Relaxed surfaces of In2CdSnAs4 (I-4)

Miller indices refer to the conventional cell with roughly a = 6.1 Å, c = 12.1 Å. A slab's termination, or an adsorbate's site, needn't be the most stable one. Unless it was free, the lattice is the bulk crystal's, which may come from another functional.

A (102) slab (20 As, 5 Cd, 10 In and 5 Sn atoms), relaxed in r2SCAN+rVV10 with the first 8 atoms held:
40
Lattice="6.075 0 0 0 17.1887 0 0 0 23.0031" pbc="T T F"
As 4.57 0.021 11.499
In 3.037 2.156 11.502
As 4.544 4.309 11.487
Sn 3.037 6.453 11.502
As 4.543 8.599 11.516
Cd 3.037 10.75 11.502
As 4.568 12.884 11.506
In 3.037 15.048 11.502
As 4.661 4.307 6.789
As 4.879 0.064 7.008
As 4.716 8.635 7.032
As 4.685 12.813 6.983
Cd 3.517 15.099 7.607
In 3.466 2.175 7.675
In 3.453 6.401 7.655
Sn 3.415 10.744 7.777
Cd 5.886 4.28 9.156
Sn 0.008 0.005 9.315
In 6.013 12.966 9.275
As 1.531 15.055 9.314
As 1.459 2.195 9.384
As 1.49 6.362 9.37
In 0.007 8.541 9.35
As 1.436 10.773 9.397
As 1.471 2.122 13.634
As 1.448 10.709 13.599
As 1.451 15.093 13.635
In 6.066 4.351 13.686
As 1.552 6.485 13.684
Sn 0.022 12.894 13.657
Cd 5.93 0.022 13.798
In 5.967 8.549 13.786
Sn 3.447 2.172 15.293
In 3.445 10.698 15.291
In 3.427 15.056 15.312
Cd 3.539 6.419 15.416
As 4.787 12.903 15.936
As 4.815 4.195 16.042
As 4.598 0.041 16.142
As 4.752 8.627 16.107

A (110) slab (12 As, 3 Cd, 6 In and 3 Sn atoms), relaxed in r2SCAN+rVV10 with the first 8 atoms held:
24
Lattice="7.4438 0 0 -2.4859 7.0164 0 0 0 25.138" pbc="T T F"
In 3.722 0 11.503
As 6.197 0.882 11.521
Cd -1.243 3.508 11.503
As 1.231 4.389 11.486
Sn 0 0 13.651
As 2.477 0.858 13.652
In 2.479 3.508 13.651
As 4.976 4.395 13.65
As 6.405 0.759 6.921
As 1.389 4.261 7.085
In -0.918 3.202 7.688
Cd 1.633 6.814 7.662
In 7.39 0.05 9.235
Sn 2.476 3.514 9.303
As 2.469 0.888 9.381
As 4.94 4.412 9.377
As 6.152 0.881 15.777
In 6.187 3.518 15.831
As 1.213 4.466 15.822
Cd 3.611 0.115 15.926
Sn 2.758 3.263 17.482
In -2.131 6.815 17.469
As 5.064 4.261 18.176
As 2.6 0.849 18.341

A (121) slab (16 As, 4 Cd, 8 In and 4 Sn atoms), relaxed in r2SCAN+rVV10 with the first 12 atoms held:
32
Lattice="7.4438 0 0 -0.0069 11.3675 0 0 0 24.6398" pbc="T T F"
Cd 6.201 5.683 10.504
As 3.727 4.874 10.854
In 4.958 9.743 11.167
As 2.461 8.922 11.503
In 3.722 2.435 11.83
As 1.247 1.611 12.147
Sn 2.479 6.495 12.493
As 0.002 5.7 12.816
Cd 1.236 10.554 13.156
As 6.206 9.746 13.505
In 0 3.247 13.819
As 4.946 2.426 14.155
As 2.295 7.382 7.391
Sn 4.357 8.914 7.735
As 0.943 0.086 7.916
Cd 3.427 0.358 8.35
As 7.198 4.047 8.595
In 1.987 5.283 8.907
In 1.123 9.093 9.135
As 6.144 8.085 9.471
Sn 0.125 1.75 9.765
As 5.087 0.881 10.217
In 6.205 7.361 14.575
As 3.672 6.41 14.872
Sn 5.12 11.343 15.165
Cd 3.147 3.814 15.461
As 2.643 10.669 15.454
In 2.049 8.204 15.935
As 0.79 3.38 16.377
In 0.89 0.825 16.563
As 7.117 8.15 17.009
As 6.434 10.522 17.362

A (001) slab (24 As, 6 Cd, 12 In and 6 Sn atoms), relaxed in r2SCAN+rVV10 with the first 28 atoms held:
48
Lattice="8.5913 0 0 0 8.5913 0 0 0 32.6177" pbc="T T F"
As 8.59 2.13 11.757
As 4.297 2.166 11.757
As 4.295 6.426 11.757
As 0.001 6.461 11.757
In 2.148 2.148 13.269
Cd 6.443 2.148 13.269
Cd 2.148 6.443 13.269
In 6.443 6.443 13.269
As 6.426 0.001 14.781
As 2.13 4.297 14.781
As 6.461 4.295 14.781
As 2.166 8.59 14.781
In 0 0 16.309
Sn 4.296 0 16.309
Sn 0 4.296 16.309
In 4.296 4.296 16.309
As 4.295 2.13 17.836
As 0.001 2.166 17.836
As 8.59 6.426 17.836
As 4.297 6.461 17.836
Cd 2.148 2.148 19.348
In 6.443 2.148 19.348
In 2.148 6.443 19.348
Cd 6.443 6.443 19.348
As 2.13 0.001 20.861
As 2.166 4.295 20.861
As 6.426 4.297 20.861
As 6.461 8.59 20.861
In 6.443 2.148 6.573
Cd 6.443 6.443 8.237
As 2.159 5.191 8.614
As 2.136 7.696 8.614
As 6.491 0.298 8.736
As 6.396 3.997 8.736
In 0.09 4.333 10.199
Sn 4.18 4.342 10.219
Sn 0.115 8.545 10.219
In 4.206 8.554 10.199
Sn 0.037 0.072 22.396
In 4.253 0.083 22.429
In 0.042 4.212 22.429
Sn 4.259 4.224 22.396
As 3.968 6.396 23.988
As 0.328 6.491 23.988
As 0.359 2.097 24.064
As 3.937 2.199 24.064
In 6.443 6.443 24.164
Cd 6.443 2.148 24.275

A (100) slab (16 As, 4 Cd, 8 In and 4 Sn atoms), relaxed in r2SCAN+rVV10:
32
Lattice="6.075 0 0 0 12.1585 0 0 0 26.5566" pbc="T T F"
As 0.709 8.003 7.21
As 5.079 9.807 7.169
In 2.918 8.889 8.602
Sn 5.739 6.068 8.804
Cd 3.801 3.969 9.002
In 5.731 11.51 9.048
As 4.564 1.536 10.067
As 1.51 4.657 10.149
As 1.748 10.619 10.279
As 4.385 7.622 10.405
In 0.077 3.019 11.66
Cd 6.057 9.191 11.679
Sn 3.101 0.104 11.776
In 2.927 6.062 11.881
As 1.604 1.613 13.25
As 4.589 4.548 13.269
As 1.434 7.692 13.306
As 4.524 10.628 13.288
In 0.11 12.141 14.675
Sn 6.011 6.183 14.781
Cd 3.056 3.112 14.878
In 2.961 9.098 14.897
As 4.728 1.543 16.152
As 1.289 4.54 16.278
As 1.528 10.736 16.408
As 4.549 7.615 16.49
In 3.381 5.43 17.508
Cd 5.312 10.048 17.554
Sn 3.373 12.147 17.753
In 0.12 2.81 17.955
As 2.328 1.924 19.346
As 4.034 3.728 19.387

A (114) slab (20 As, 5 Cd, 10 In and 5 Sn atoms), relaxed in r2SCAN+rVV10 with the first 16 atoms held:
40
Lattice="8.5913 0 0 4.2957 10.5246 0 0 0 25.5692" pbc="T T F"
Cd 2.148 0.007 10.929
In 6.443 0.007 10.929
As 6.426 7.906 10.934
As 10.757 7.904 10.935
As 4.295 0.866 12.173
As 8.592 0.895 12.153
In 4.296 3.516 12.169
Sn 8.591 3.516 12.169
As 2.13 4.4 13.415
As 6.461 4.398 13.417
In 6.443 7.025 13.41
Cd 10.739 7.025 13.41
As 8.592 7.913 14.634
Sn 4.296 0.01 14.65
In 8.591 0.01 14.65
As 4.295 7.884 14.654
Sn 8.442 10.378 6.686
As 7.627 7.767 7.083
As 5.151 7.769 7.152
In 4.42 10.194 7.864
As 6.321 0.593 8.319
As 2.33 0.92 8.375
Cd 6.514 3.118 8.793
In 2.125 3.401 8.929
In 8.54 7.25 9.527
As 4.381 4.426 9.621
Sn 4.359 7.083 9.631
As 8.529 4.503 9.678
As 2.172 1.081 15.8
As 6.416 1.091 15.838
In 2.131 3.824 16.024
Cd 6.543 3.925 16.046
In 8.526 6.833 17.186
Sn 4.385 6.859 17.159
As 4.315 4.303 17.339
As 8.652 4.252 17.487
In 10.753 9.718 17.488
Cd 6.455 9.808 17.564
As 10.803 7.55 18.635
As 6.414 7.604 18.698
